Relaxed structures: P21/m ZrTe3(001) on F-43m TiPtGe(100)

3 cells of ZrTe3(001) on 4 of TiPtGe(100), with [100] along [001]; the film is strained by +0.4% and −0.3% in the plane and +0.3% along its normal. The learned potential PET-MAD placed the film on the substrate, for up to three pairs of terminations. DFT then relaxed up to 6 Å on each side of the interface, with the rest of the substrate held and the rest of the film rigid, and the same atoms of each slab alone.

The interface (32 Ge, 32 Pt, 36 Te, 32 Ti and 12 Zr atoms), relaxed in r2SCAN+rVV10:
144
Lattice="4.1981 4.1981 0 -8.3962 8.3962 0 0 0 56" pbc="T T F"
Pt -0.006 6.287 7.114
Pt -4.204 10.485 7.114
Ge 0 0.117 8.117
Ge -0.003 4.064 8.114
Ge -4.198 4.315 8.117
Ge -4.201 8.262 8.114
Ti -1.907 2.098 8.209
Ti 1.903 2.098 8.206
Ti -6.106 6.296 8.209
Ti -2.295 6.296 8.206
Pt -2.099 4.195 9.681
Pt 2.097 4.194 9.678
Pt -6.297 8.393 9.681
Pt -2.101 8.392 9.678
Ti 0 0.006 11.122
Ti -4.198 4.204 11.122
Ti 0 4.192 11.123
Ti -4.198 8.39 11.123
Ge -2.097 6.294 11.151
Ge 2.1 6.293 11.151
Ge -6.295 10.492 11.151
Ge -2.098 10.492 11.151
Pt 0 2.099 12.612
Pt -4.198 6.297 12.612
Pt 0 6.297 12.612
Pt -4.198 10.495 12.612
Ge 0 0 14.096
Ti -2.099 2.099 14.096
Ti 2.099 2.099 14.096
Ge -4.198 4.198 14.096
Ge 0 4.198 14.096
Ti -6.297 6.297 14.096
Ti -2.099 6.297 14.096
Ge -4.198 8.396 14.096
Pt -2.099 4.198 15.581
Pt 2.099 4.198 15.581
Pt -6.297 8.396 15.581
Pt -2.099 8.396 15.581
Ti 0 0 17.065
Ge -2.099 2.099 17.065
Ge 2.099 2.099 17.065
Ti -4.198 4.198 17.065
Ti 0 4.198 17.065
Ge -6.297 6.297 17.065
Ge -2.099 6.297 17.065
Ti -4.198 8.396 17.065
Pt 0 2.099 18.549
Pt -4.198 6.297 18.549
Pt 0 6.297 18.549
Pt -4.198 10.495 18.549
Ge 0 0 20.033
Ti -2.099 2.099 20.033
Ti 2.099 2.099 20.033
Ge -4.198 4.198 20.033
Ge 0 4.198 20.033
Ti -6.297 6.297 20.033
Ti -2.099 6.297 20.033
Ge -4.198 8.396 20.033
Pt -2.099 4.198 21.517
Pt 2.099 4.198 21.517
Pt -6.297 8.396 21.517
Pt -2.099 8.396 21.517
Ti 0 0 23.002
Ge -2.099 2.099 23.002
Ge 2.099 2.099 23.002
Ti -4.198 4.198 23.002
Ti 0 4.198 23.002
Ge -6.297 6.297 23.002
Ge -2.099 6.297 23.002
Ti -4.198 8.396 23.002
Pt 0 2.099 24.486
Pt -4.198 6.297 24.486
Pt 0 6.297 24.486
Pt -4.198 10.495 24.486
Ti -2.097 2.097 25.941
Ti -2.101 6.301 25.941
Ge 0.016 4.2 25.969
Ti -6.293 6.306 25.971
Ge -8.379 8.393 25.988
Ge -4.215 8.4 25.988
Ge -0.016 8.395 25.968
Ti -6.301 10.487 25.971
Pt -2.099 4.199 27.396
Pt 2.117 4.206 27.434
Pt -2.117 8.39 27.434
Pt -6.297 8.397 27.503
Ge -2.082 2.117 28.869
Ti -0.029 4.507 28.934
Ge -2.117 6.281 28.869
Ti 0.029 8.091 28.934
Ge -6.164 10.532 28.911
Ge -2.231 10.46 28.912
Ti -4.164 8.512 29.035
Ti -4.232 12.48 29.035
Pt 0.027 2.302 30.24
Pt -4.225 6.098 30.242
Te -0.861 5.087 31.824
Te 0.865 7.525 31.822
Te 3.917 4.375 31.94
Te -3.913 8.232 31.935
Te 1.725 2.419 32.249
Te -5.921 5.991 32.254
Zr -0.815 2.712 33.596
Zr -3.377 5.701 33.595
Zr -6.293 8.405 33.762
Te 1.372 4.909 34.787
Te -1.372 7.698 34.788
Te -4.198 10.502 34.827
Te -2.096 4.207 35.791
Te 0.636 1.42 35.862
Te -4.826 6.995 35.863
Zr 2.801 3.506 36.991
Zr 0.002 6.305 36.991
Zr -2.797 9.104 36.991
Te 0.428 3.934 38.735
Te 2.402 5.91 38.662
Te -2.37 6.733 38.735
Te -0.397 8.709 38.662
Te -5.169 9.532 38.735
Te -3.195 11.507 38.662
Te 0.684 1.411 42.053
Te 2.942 3.615 42.137
Te -2.114 4.21 42.053
Te 0.143 6.413 42.137
Te -4.913 7.008 42.053
Te -2.656 9.212 42.137
Zr -1.663 1.828 43.809
Zr -4.462 4.627 43.809
Zr -7.26 7.425 43.809
Te 0.425 3.931 44.936
Te -2.374 6.73 44.936
Te -5.173 9.529 44.936
Te -0.261 0.437 46.003
Te -3.059 3.236 46.003
Te -5.858 6.035 46.003
Zr 1.83 2.532 47.141
Zr -0.969 5.331 47.141
Zr -3.768 8.13 47.141
Te 1.429 4.933 48.814
Te -1.37 7.732 48.814
Te -4.169 10.53 48.814
Te -0.54 2.959 48.864
Te -3.339 5.758 48.864
Te -6.137 8.557 48.864

The strained slab of P21/m ZrTe3(001) alone (36 Te and 12 Zr atoms), relaxed in r2SCAN+rVV10:
48
Lattice="4.1981 4.1981 0 -8.3962 8.3962 0 0 0 30.24" pbc="T T F"
Te 1.683 2.395 6.649
Te -1.116 5.194 6.649
Te -3.915 7.992 6.649
Te -0.27 0.441 6.652
Te -3.069 3.24 6.652
Te -5.868 6.039 6.652
Zr -0.692 2.819 8.385
Zr -3.49 5.617 8.385
Zr -6.289 8.416 8.385
Te 1.405 4.916 9.503
Te -1.394 7.714 9.503
Te -4.193 10.513 9.503
Te 0.708 1.42 10.575
Te -2.09 4.219 10.575
Te -4.889 7.018 10.575
Zr 2.805 3.517 11.699
Zr 0.006 6.315 11.699
Zr -2.792 9.114 11.699
Te 0.433 3.945 13.443
Te 2.406 5.92 13.37
Te -2.366 6.743 13.443
Te -0.393 8.719 13.37
Te -5.165 9.542 13.443
Te -3.191 11.518 13.37
Te 0.689 1.421 16.761
Te 2.946 3.625 16.845
Te -2.11 4.22 16.761
Te 0.147 6.424 16.845
Te -4.909 7.019 16.761
Te -2.651 9.222 16.845
Zr -1.659 1.838 18.517
Zr -4.457 4.637 18.517
Zr -7.256 7.436 18.517
Te 0.429 3.942 19.644
Te -2.37 6.74 19.644
Te -5.168 9.539 19.644
Te -0.257 0.447 20.711
Te -3.055 3.246 20.711
Te -5.854 6.045 20.711
Zr 1.834 2.542 21.849
Zr -0.965 5.341 21.849
Zr -3.764 8.14 21.849
Te 1.433 4.943 23.522
Te -1.366 7.742 23.522
Te -4.164 10.54 23.522
Te -0.536 2.97 23.573
Te -3.334 5.769 23.573
Te -6.133 8.567 23.573
